Relaxed structures: amorphous Y0.6Al0.4O1.29N0.14 on 4H-SiC

The learned potential PET-MAD made the insulator by melting and quenching. DFT then relaxed each cell, the stacks only partly.

A cell of the glass alone (Al18N7O57Y27), relaxed in r2SCAN:
109
Lattice="11.3687 -0.0809 -0.0338 -0.0809 11.5978 0.1449 -0.0338 0.1449 11.6961" pbc="T T T"
N 1.453 0.29 0.468
Al 4.282 3.433 0.487
Y 6.718 5.919 0.47
Al 2.825 10.757 0.498
O 9.797 1.425 0.898
O 7.733 4.055 0.911
O 4.985 7.572 0.883
Y 8.56 8.975 0.907
O 5.304 2.009 1.005
N 10.781 9.144 1.088
Y 10.813 6.53 1.19
O 10.824 4.367 1.292
N 2.691 3.29 1.365
O 5.088 4.725 1.379
Y 0.585 2.494 1.583
O 7.772 10.942 1.818
Al 9.108 0.616 2.241
O 7.235 7.328 2.21
O 3.086 10.594 2.294
Y 3.105 5.503 2.403
O 1.197 6.428 2.364
Y 3.594 1.415 2.473
Al 5.533 7.903 2.475
Y 6.599 3.234 2.597
Y 0.771 10.584 2.633
O 7.773 1.349 3.131
O 9.626 6.266 3.282
O 5.914 9.429 3.277
O 1.638 1.038 3.369
Al 6.863 11.263 3.381
O 10.214 11.365 3.362
O 5.364 0.321 3.597
Al 7.915 6.37 3.563
O 4.469 7.046 3.552
O 11.206 2.836 3.717
Y -0.006 5.046 3.886
O 7.023 4.917 3.966
N 4.664 2.845 4.254
O 2.284 4.888 4.327
Y 3.778 10.183 4.368
Al 0.809 1.84 4.695
O 1.596 9.758 4.696
O 7.673 10.472 4.821
O 7.622 7.527 4.904
Al 6.72 8.998 4.85
Al 3.266 3.63 5.098
Al 5.227 1.299 5.188
Y 9.839 10.567 5.344
O 10.555 8.55 5.357
Y 4.332 6.914 5.694
O 1.975 2.642 5.8
O 5.225 8.962 5.787
O 0.203 0.652 5.887
Al 0.92 8.631 5.883
Y 6.24 4.145 6.04
N 11.035 5.311 6.105
N 4.057 11.629 6.07
Y 9.396 6.762 6.189
O 2.257 7.472 6.222
O 6.456 1.92 6.324
O 3.852 4.768 6.385
O 8.234 4.807 6.764
Y 1.676 5.326 6.858
Y 2.436 0.708 7.178
O 5.829 6.303 7.178
O 9.561 2.012 7.28
Al 10.781 0.838 7.422
O 0.454 8.969 7.609
Y 4.941 10.214 7.62
O 9.873 10.874 7.645
Y 10.083 4.003 7.872
Y 7.611 1.553 8.264
O 5.748 3.956 8.318
O 9.11 6.899 8.345
O 6.894 10.794 8.363
O 3.396 2.108 8.484
O 2.992 10.581 8.456
Al 10.626 9.641 8.632
O 0.594 1.221 8.696
Y 7.443 5.444 8.705
O 0.887 4.33 8.765
Y 4.426 5.915 8.853
O 2.196 6.403 8.948
O 4.317 8.264 8.931
Y 2.111 8.72 9.063
Al 4.839 2.767 9.195
O 8.414 3.487 9.355
O 9.251 9.082 9.643
Al 0.632 5.906 9.734
Al 7.952 10.306 9.654
O 5.965 1.584 9.762
Y 1.853 2.727 9.945
O 10.276 5.337 9.994
Al 9.716 7.222 10.014
O 0.272 10.251 9.993
O 8.617 0.272 10.124
O 6.037 6.337 10.176
O 4.001 3.781 10.434
N 0.207 7.523 10.567
Y 10.911 0.473 10.826
Y 4.869 8.982 10.924
O 0.002 2.704 10.978
O 6.958 9.783 11.06
Y 9.453 3.663 11.41
Al 0.526 9.161 11.398
O 2.376 9.32 11.383
Y 6.415 0.514 11.529
O 8.752 7.103 11.549
O 4.464 11.044 11.614

A cell of the glass alone (Al18N7O57Y27), relaxed in r2SCAN:
109
Lattice="11.5381 0.3686 0.3369 0.3686 11.2913 0.2355 0.3369 0.2355 11.7004" pbc="T T T"
Al 0.945 1.487 0.201
O 8.36 2.316 0.355
O 5.999 4.397 0.41
O 11.371 6.139 0.498
Y 4.787 10.978 0.524
O 5.248 1.808 0.67
O 2.876 9.605 0.688
Al 1.35 4.61 0.855
O 0.485 2.978 1.009
O 3.171 4.174 1.18
O 0.409 8.468 1.203
O 0.31 0.198 1.284
O 4.298 7.24 1.517
O 6.154 9.533 1.639
O 8.799 5.482 1.663
Al 1.421 9.787 1.657
Al 7.834 6.927 1.823
O 9.043 10.766 1.941
O 8.946 8.23 2.016
Y 9.101 1.568 2.338
Y 3.315 2.085 2.263
Y 5.013 5.012 2.48
Y 10.875 6.981 2.573
Al 5.369 8.26 2.6
N 0.906 5.035 2.712
O 6.453 6.856 2.825
O 4.306 11.306 2.787
Al 0.48 0.466 3.095
Al 11.637 3.701 3.148
O 7.236 1.615 3.21
Al 9.25 9.523 3.194
N 1.318 2.018 3.441
Al 8.757 4.711 3.37
O 1.694 10.156 3.421
Y 6.506 11.022 3.359
N 9.898 3.309 3.529
O 4.55 3.165 3.552
O 7.055 4.576 3.933
O 9.359 6.201 4.098
O 10.536 8.686 4.063
O 10.54 0.445 4.287
N 5.316 8.833 4.351
O 8.138 10.038 4.397
Y 2.127 5.663 4.53
O 4.303 5.772 4.518
Y 6.221 2.696 4.713
Y 3.62 10.125 4.766
O 5.457 0.461 5.141
Y 6.206 6.791 5.097
O 1.683 7.699 5.054
Al 1.734 2.109 5.201
Y 11.754 9.713 5.396
O 2.651 0.719 5.614
O 2.459 3.639 5.959
Y 9.843 6.868 6.055
O 0.457 5.482 6.24
Y 9.978 1.44 6.32
O 11.718 2.798 6.39
Y 7.207 10.029 6.369
N 7.728 7.881 6.632
Al 0.832 3.883 6.789
O 5.909 2.827 6.998
O 2.775 9.363 6.983
Y 4.303 1.137 7.067
O 10.906 8.529 7.076
O 6.125 5.61 7.218
O 8.85 5.385 7.279
Y 1.409 7.418 7.311
O 8.864 11.092 7.412
O 11.731 11.244 7.353
Y 4.262 4.524 7.488
Al 7.557 6.547 7.782
Al 1.697 10.493 7.889
O 3.111 6.268 7.981
N 5.881 10.794 8.124
O 9.04 2.332 8.207
Y 7.53 3.892 8.203
O 1.077 3.42 8.449
Y 10.284 9.878 8.714
O 3.626 2.732 8.848
Y 4.263 9.615 8.809
N 2.901 11.528 8.762
O 0.955 9.181 8.941
Y 7.214 0.673 8.984
Al 2.022 1.9 9.082
O 0.882 6.215 9.244
O 7.644 6.072 9.505
Al 2.797 5.963 9.745
Al 0.543 4.539 9.757
O 4.504 5.29 9.816
O 6.792 2.804 10.005
O 0.643 1.654 10.284
Y 9.952 2.228 10.255
O 10.407 4.461 10.3
O 9.547 11.349 10.271
O 10.005 8.44 10.533
O 4.995 8.561 10.617
O 2.081 4.508 10.71
Y 0.613 7.962 10.819
Y 4.298 3.42 10.95
Y 6.041 6.538 10.878
O 2.733 7.244 10.97
O 6.892 11.027 10.992
Y 9.486 6.276 11.09
O 3.021 1.632 11.754
Al 7.007 2.97 11.791
O 7.726 7.509 11.868
Al 3.806 8.267 11.887
Y 8.506 9.858 11.893

A cell of the glass alone (Al18N7O57Y27), relaxed in r2SCAN:
109
Lattice="11.5931 0.2307 0.0559 0.2307 11.507 0.1324 0.0559 0.1324 11.2888" pbc="T T T"
O 3.378 9.204 0.348
Al 3.914 1.88 0.407
Y 2.011 11.105 0.419
O 6.298 7.884 0.565
Al 11.056 8.611 0.627
Y 8.657 3.595 0.744
O 10.785 4.063 0.805
O 1.718 5.196 0.807
O 7.667 5.484 0.82
O 0.087 1.07 0.985
O 3.803 0.26 1.245
N 9.305 8.49 1.244
Y 2.827 7.151 1.32
Y 5.251 9.76 1.461
Y 1.445 3.023 1.638
O 9.638 11.517 1.723
Y 11.264 5.978 1.777
O 0.722 7.906 1.786
O 3.891 2.555 2.107
Y 7.677 7.041 2.313
Al 9.38 9.898 2.371
O 1.46 10.413 2.556
O 8.22 3.101 2.775
Al 4.411 0.93 3.049
Y 11.18 0.575 3.052
N 3.421 5.796 3.149
O 3.633 8.851 3.12
O 5.948 11.16 3.11
Y 7.666 1.051 3.209
O 0.711 4.597 3.291
O 6.256 8.433 3.308
Al 0.686 8.807 3.36
O 0.897 1.967 3.521
Y 4.855 4.062 3.505
O 9.557 6.197 3.604
O 10.705 9.824 3.568
O 8.201 10.22 3.581
O 6.483 5.578 3.762
Al 2.754 10.244 3.808
O 5.735 1.942 3.997
O 3.292 0.181 4.118
O 0.504 7.085 4.145
Al 6.593 9.895 4.217
Al 1.927 5.688 4.286
Y 4.653 7.244 4.317
Al 0.565 3.319 4.512
O 9.347 0.854 4.587
Y 8.274 4.527 4.65
Al 10.505 6.858 4.935
O 1.539 9.472 4.853
O 10.728 3.421 5.546
O 1.779 4.22 5.5
Y 9.34 10.258 5.541
O 4.393 3.702 5.583
O 2.619 6.771 5.574
O 10.199 8.328 5.886
N 6.905 9.87 5.986
Y 5.805 2.17 6.324
N 7.754 3.28 6.393
O 11.245 6.247 6.441
Y 0.972 8.031 6.372
O 8.506 6.391 6.507
O 5.048 7.075 6.492
Y 9.506 1.827 6.718
Al 3.199 3.814 6.854
Al 3.473 6.765 7.115
O 4.76 0.404 7.33
Y 0.241 4.146 7.282
Y 6.877 7.815 7.282
N 10.593 11.047 7.343
Al 9.836 7.418 7.494
Al 6.324 10.759 7.534
O 2.01 2.689 7.619
N 7.559 0.321 7.933
O 3.04 5.268 7.866
O 2.685 8.141 7.893
O 4.651 3.104 8.139
Y 8.239 4.69 8.179
O 10.199 3.264 8.339
O 8.766 8.829 8.283
O 11.45 8.084 8.426
Al 9.162 10.632 8.393
Y 3.253 1.261 8.691
O 5.934 9.398 8.719
O 9.762 6.174 8.825
O 6.813 6.318 8.938
Y 0.434 10.25 8.925
O 0.613 4.885 9.366
O 2.6 10.786 9.422
Al 11.291 6.63 9.504
Y 3.903 8.941 9.528
Al 5.5 3.211 9.67
O 11.54 0.831 9.83
O 7.232 3.395 9.837
Y 7.433 0.949 10.103
Y 2.726 4.847 10.142
Y 11.43 2.899 10.235
O 9.416 10.812 10.162
O 5.158 1.618 10.386
O 3.804 6.829 10.563
Y 7.914 9.054 10.636
N 2.368 2.41 10.836
Y 5.97 6.076 10.827
O 9.327 1.905 10.924
O 4.759 4.207 10.886
O 11.299 7.245 11.083
Al 10.339 0.382 11.222
O 11.689 10.265 11.317
O 6.904 10.744 11.418

A cell of the glass alone (Al18N7O57Y27), relaxed in r2SCAN:
109
Lattice="11.3182 -0.0238 -0.1482 -0.0238 11.5666 -0.2642 -0.1482 -0.2642 11.3001" pbc="T T T"
O 10.868 9.207 -0.017
O 6.06 4.381 0.163
O 3.608 6.645 0.247
O 5.213 9.116 0.228
Y 1.155 3.23 0.28
Al 10.78 10.937 0.264
Al 1.784 6.384 0.35
O 8.491 6.981 0.414
O 6.733 1.365 0.619
Al 1.321 9.174 0.575
O 1.245 10.992 0.695
O 4.066 0.404 0.941
O 10.396 2.954 1.214
Y 10.474 7.312 1.317
Y 5.993 10.963 1.286
O 0.991 5.229 1.436
Y 5.044 2.721 1.533
O 7.724 9.482 1.45
Y 7.526 5.388 1.636
N 1.679 7.847 1.749
O 10 0.05 1.872
O 1.514 2.173 2.114
Y 4.217 7.898 2.052
Y 2.556 0.414 2.51
O 9.467 5.857 2.758
Al 7.216 8.472 2.813
O 6.508 3.693 2.944
N 6.293 6.813 2.87
Y 10.857 1.902 2.971
N 10.543 8.865 3.137
O 5.699 9.431 3.112
O 3.24 10.042 3.132
Al 10.108 10.641 3.113
O 3.698 3.83 3.239
O 5.41 0.573 3.43
Y 1.853 5.304 3.423
O 0.436 11.468 3.733
O 9.045 2.915 3.841
Al 9.8 4.48 3.766
Y 1.414 8.87 3.892
Al 4.712 10.671 3.944
O 0.154 3.949 4.045
O 3.673 6.853 4.246
O 8.96 -0.011 4.343
Y 5.42 4.964 4.389
Y 7.133 2.026 4.526
O 7.879 8.562 4.47
O 2.639 1.313 4.704
Al 3.311 2.929 4.779
O 0.899 6.882 4.774
Y 9.925 7.446 4.807
Y 5.769 8.108 5.249
O 9.666 5.256 5.337
O 4.923 2.896 5.415
Al 1.354 0.375 5.485
O 2.375 4.268 5.522
O 4.865 10.068 5.542
O 1.785 10.353 5.794
Y 8.296 10.601 5.845
O 7.146 3.888 5.943
Y 0.186 3.727 6.283
O 6.748 0.716 6.442
Y 2.548 6.376 6.418
O 5.349 6.299 6.471
O 0.512 1.496 6.565
Al 8.535 4.738 6.588
O 9.759 8.579 6.672
O 6.98 9.014 7.048
Y 5.696 2.622 7.444
O 9.645 3.664 7.437
O 1.419 8.036 7.421
Al 2.068 9.678 7.394
Al 8.376 8.029 7.597
Y 5.422 10.681 7.578
O 9.277 11.349 7.633
O 0.711 5.245 7.664
N 8.178 6.213 7.667
Al 6.347 6.096 7.958
N 3.656 9.681 8.301
O 3.783 3.279 8.401
O 0.908 10.509 8.527
Y -0.11 0.913 8.624
O 3.124 6.228 8.624
O 6.123 4.506 8.721
Y -0.076 8.501 9.024
Al 1.475 5.769 9.105
Al 8.69 10.632 9.087
O 8.834 8.847 9.168
N 4.678 0.784 9.255
Y 10.024 4.767 9.262
O 5.938 7.11 9.349
O 7.172 2.164 9.505
Al 3.404 2.064 9.561
O 7.017 10.84 9.591
Y 3.936 7.989 9.72
O 1.806 1.354 9.818
O 10.683 2.65 9.815
Y 2.777 10.976 10.049
Al 6.956 3.816 10.082
Y 4.131 4.752 10.114
Al 6.217 0.842 10.194
N 0.236 6.562 10.241
O 9.891 -0.127 10.439
O 1.897 4.622 10.35
O 2.028 8.846 10.396
O 8.511 4.145 10.725
Y 7.245 8.232 10.78
Y 9.003 1.941 11.108
O 3.56 2.848 11.173

A cell of the glass alone (Al18N7O57Y27), relaxed in r2SCAN:
109
Lattice="11.5192 -0.341 -0.3855 -0.341 11.5071 -0.2916 -0.3855 -0.2916 11.4327" pbc="T T T"
O 11.413 1.445 -0.339
Al 8.105 1.677 -0.285
Y 6.284 7.237 -0.198
O 11.229 7.359 -0.199
O 10.52 4.389 -0.027
O 2.73 2.84 0.147
O 5.926 9.405 0.197
Al 1.624 1.456 0.263
Y 1.97 6.997 0.387
O 5.653 4.929 0.549
O 4.112 7.327 0.723
O 9.607 10.241 0.713
O 7.995 6.853 1.161
Y 10.033 6.222 1.266
Y 3.977 9.582 1.265
Y 7.462 10.608 1.304
Y 10.69 2.707 1.368
O 1.998 0.222 1.48
N 8.581 1.774 1.492
Y 0.087 9.828 1.546
O 5.508 0.181 1.693
O 2.114 5.236 1.66
O 1.988 8.699 1.73
Y 6.233 2.994 1.782
Al 2.646 3.523 1.756
Y 4.29 5.865 2.359
O 4.234 3.661 2.531
N 1.269 2.708 2.68
O 10.433 4.456 2.782
Al 7.581 7.205 2.855
O 7.462 8.951 2.883
O 7.582 4.292 2.992
O -0.313 8.147 3.012
Al 1.817 0.987 3.117
O 5.959 6.762 3.375
O 0.489 11.099 3.426
O 4.135 9.555 3.507
Y 8.565 1.829 3.773
Al 9.052 4.893 3.816
O 7.691 -0.126 3.882
O 6.354 2.183 3.891
Y 1.043 4.864 3.924
N 8.985 6.67 3.903
Y 5.33 0.23 3.976
N 2.785 6.598 4.148
Al 10.284 7.931 4.163
Y 1.879 8.552 4.174
O 3.178 1.131 4.295
Al 7.893 9.86 4.319
O 10.563 1.185 4.486
Al 11.173 -0.462 4.632
N 9.666 9.65 4.708
Y 6.364 4.141 4.981
Y 5.032 8.036 4.964
O 2.624 4.001 5.104
O 8.752 3.789 5.181
Al 3.314 2.472 5.476
O 6.617 9.568 5.543
Al 3.205 5.612 5.646
O 4.98 5.727 5.676
O 0.136 8.177 5.71
O 0.114 4.504 5.931
O 4.875 2.946 6.03
O 3.241 9.002 6.172
O 5.02 0.112 6.293
O 0.677 -0.032 6.486
Y 0.288 2.44 6.676
Al 5.964 10.669 6.727
Y 10.8 9.365 6.814
Y 2.587 11.182 6.788
Al 8.825 3.644 6.925
O 2.527 1.906 6.973
O 7.085 3.804 7.199
O 9.671 2.112 7.275
O 6.673 7.127 7.32
N 2.803 6.012 7.382
O 7.304 0.535 7.463
Y 5.62 1.993 7.737
Y 0.598 5.557 7.769
Y 5.071 5.487 7.901
O 9.482 10.822 7.986
Al 8.891 0.759 8.069
O 9.691 4.687 8.059
Y 2.863 8.042 8.244
O 1.392 9.806 8.177
O 5.528 9.828 8.217
O 10.147 7.663 8.259
Y 8.306 6.398 8.57
Al 6.175 8.257 8.586
N 0.771 3.544 8.699
O 4.207 0.67 8.914
O 4.604 3.611 9.119
O 4.754 7.349 9.172
Y 2.642 2.468 9.3
Y 10.474 3.062 9.525
O 1.151 7.188 9.617
O 8.793 1.509 9.711
O 6.671 5.26 9.711
O 7.425 8.001 9.768
Al 1.451 10.386 9.836
Al -0.343 8.069 10.027
O 1.615 0.586 10.067
Y 9.406 10.822 10.214
Y 4.877 10.915 10.203
Al 5.743 3.96 10.45
O -0.094 9.778 10.54
O 2.956 9.764 10.473
O 7.42 -0.33 10.872
O 6.267 2.318 10.872

A cell of the glass alone (Al18N7O57Y27), relaxed in r2SCAN:
109
Lattice="11.8901 -0.0123 0.2797 -0.0123 11.6419 -0.0511 0.2797 -0.0511 11.646" pbc="T T T"
Al 2.916 11.375 0.108
O 3.921 7.474 0.235
O 4.347 10.266 0.235
O 9.354 7.919 0.316
N 1.771 9.82 0.396
O 8.65 10.632 0.61
O 1.188 3.815 0.756
Y 11.518 8.286 0.896
O 0.669 6.381 1.062
Al 3.347 8.96 1.092
Y 5.809 6.596 1.162
Y 5.81 3.051 1.256
O 6.691 8.507 1.325
Al 8.346 9.026 1.286
O 2.367 0.846 1.362
Y 9.062 5.72 1.422
Y 2.815 5.432 1.455
O 6.244 0.83 1.572
O 7.037 4.862 2.018
Y 9.862 11.617 2.198
O 11.307 9.943 2.314
O 11.365 1.525 2.647
O 10.335 7.308 2.614
Y 1.568 2.393 2.718
Y 1.46 10.711 2.71
N 3.089 8.988 2.919
O 9.941 4.555 2.991
O 8.471 9.556 2.985
N 4.644 6.16 3.079
Al 6.736 1.096 3.233
O 2.928 4.072 3.177
O 8.5 1.35 3.301
O 6.013 2.659 3.466
Y 11.591 5.836 3.676
O 1.743 6.359 3.775
Al 4.379 7.938 3.779
Y 10.19 2.753 3.979
O 1.957 0.734 4.072
Y 10.333 8.971 4.064
Y 6.314 4.762 4.155
Al 7.326 9.629 4.348
O 0.212 3.71 4.413
Al 3.211 5.507 4.352
O 5.873 8.669 4.498
O 6.983 11.423 4.499
O 9.99 11.327 4.581
O 0.429 9.936 4.767
Al 8.544 0.545 5.127
Y 1.612 8.115 5.126
O 3.762 7.131 5.31
O 11.152 7.295 5.31
O 8.497 9.051 5.599
O 8.811 2.256 5.714
N 7.521 5.949 5.776
Al 1.088 3.864 5.927
O 2.7 4.656 5.918
Y 2.214 0.005 6.026
O 5.514 3.921 6.099
O 2.877 9.588 6.264
Y 5.827 7.634 6.513
Y 9.241 7.151 6.63
Y 10.833 10.715 6.614
O 1.57 2.333 6.697
O 8.834 0.069 7.02
O 3.966 0.789 6.962
Y 3.912 2.918 7.041
O 0.369 4.812 7.202
Y 7.179 4.399 7.325
Al 9.099 1.799 7.393
O 0.476 0.073 7.49
O 1.308 7.844 7.565
Al 2.962 8.676 7.722
O 5.64 9.542 7.821
Al 0.382 1.776 7.936
O 10.638 2.356 7.917
O 7.656 7.703 8.027
O 10.344 9.154 7.987
Y 2.163 5.713 8.14
O 4.028 7.237 8.082
O 7.812 2.453 8.29
Y 7.659 10.035 8.311
Al 11.621 8.133 8.702
Y 4.558 11.499 8.721
O 10.596 6.73 8.802
O 3.312 4.033 8.936
O 8.77 4.931 9.048
O 5.195 2.387 9.086
Y 10.99 4.45 9.249
O 6.105 4.999 9.264
N 3.222 9.587 9.251
O 0.646 2.52 9.477
Al 6.817 1.817 9.568
N 6.704 0.032 9.68
Y 5.037 8.306 9.82
Al 4.817 3.979 9.894
Y 8.722 7.281 9.95
O 1.05 5.365 9.97
O 0.288 8.749 10.002
Al 7.551 4.562 10.242
O 7.152 8.944 10.253
Al 1.819 9.502 10.291
O 3.187 0.642 10.355
Y 2.38 2.66 10.705
O 7.244 2.962 10.921
O 7.718 5.904 11.338
O 10.662 4.84 11.559
Al 0.487 5.027 11.597
N 4.429 4.065 11.691
Y 6.79 10.786 11.678
